Relaxed structures from a DFT study of the aqueous cleavage of the B-N bond of B(OH)2-NHBH2 (a cluster model of boron nitride) by F⁻; 3 further explicit waters

They can include metastable forms and fragments. Learned potentials proposed many of the starting structures.

The reactants' complex (2 B, 1 F, 11 H, 1 N and 5 O atoms, charge -1, singlet), relaxed in B3LYP-D4 in a continuum of water:
20
pbc="F F F"
B 3.211 -2.25 0.953
N 1.953 -1.865 1.432
B 1.123 -0.721 1.052
O -0.083 -0.611 1.684
O 1.603 0.145 0.109
F -1.69 1.309 1.171
O -1.494 1.205 -2.756
O 0.004 2.203 -0.586
O -3.103 0.284 -0.736
H 3.768 -1.595 0.104
H 3.739 -3.246 1.395
H 1.533 -2.458 2.146
H -0.673 0.165 1.448
H 1.006 0.902 -0.136
H -1.079 0.437 -3.177
H -2.127 0.824 -2.095
H -0.419 1.918 -1.426
H -0.678 1.977 0.104
H -3.982 0.691 -0.725
H -2.613 0.687 0.038

The products' complex (2 B, 1 F, 11 H, 1 N and 5 O atoms, charge -1, singlet), relaxed in B3LYP-D4 in a continuum of water:
20
pbc="F F F"
B 2.121 -2.087 -0.303
N 2.282 -0.852 0.304
B -0.751 0.949 -1.339
O 0.447 1.35 -0.574
O -1.907 1.8 -1.093
F -0.46 1.069 -2.756
O -1.068 -0.446 -1.015
O -2.021 -0.831 1.491
O -0.248 1.287 2.125
H 1.29 -2.218 -1.176
H 2.807 -3.027 0.032
H 2.962 -0.682 1.04
H 1.723 -0.031 0.053
H -2.089 1.858 -0.145
H -0.292 -1.019 -1.109
H -0.913 0.567 2.064
H -2.959 -0.587 1.481
H -1.716 -0.714 0.551
H 0.057 1.373 1.193
H 0.735 2.24 -0.823

An intermediate (2 B, 1 F, 11 H, 1 N and 5 O atoms, charge -1, singlet), relaxed in B3LYP-D4 in a continuum of water:
20
pbc="F F F"
B 1.797 -2.838 0.368
N 1.576 -1.546 0.814
B 0.587 -0.482 0.337
O -0.083 -0.858 -0.905
O 1.205 0.843 0.203
F -0.429 -0.301 1.392
O -0.562 2.757 -0.697
O -2.021 0.705 -1.956
O -1.759 2.123 1.783
H 2.622 -3.548 0.907
H 1.164 -3.28 -0.571
H 2.128 -1.241 1.616
H -0.203 -1.815 -0.974
H 1.976 0.801 -0.379
H 0.137 2.125 -0.394
H -1.159 2.176 -1.22
H -2.843 0.539 -1.472
H -1.358 0.079 -1.56
H -1.435 2.522 0.945
H -1.338 1.241 1.761

A reactant or product on its own (2 B, 5 H, 1 N and 2 O atoms, singlet), relaxed in B3LYP-D4 in a continuum of water:
10
pbc="F F F"
B -0.604 -0.347 1.533
N -0.762 0.022 0.189
B 0.269 0.19 -0.817
O 1.601 -0.003 -0.561
O -0.127 0.558 -2.077
H 0.505 -0.57 1.964
H -1.569 -0.442 2.252
H -1.71 0.199 -0.141
H 1.787 -0.26 0.355
H 0.612 0.653 -2.698

A reactant or product on its own (1 B, 4 H and 1 N atoms, singlet), relaxed in B3LYP-D4 in a continuum of water:
6
pbc="F F F"
B 0.43 -0.01 0.53
N -0.445 0.011 -0.548
H 0.067 0.418 1.601
H 1.545 -0.458 0.383
H -1.394 0.373 -0.492
H -0.203 -0.334 -1.474
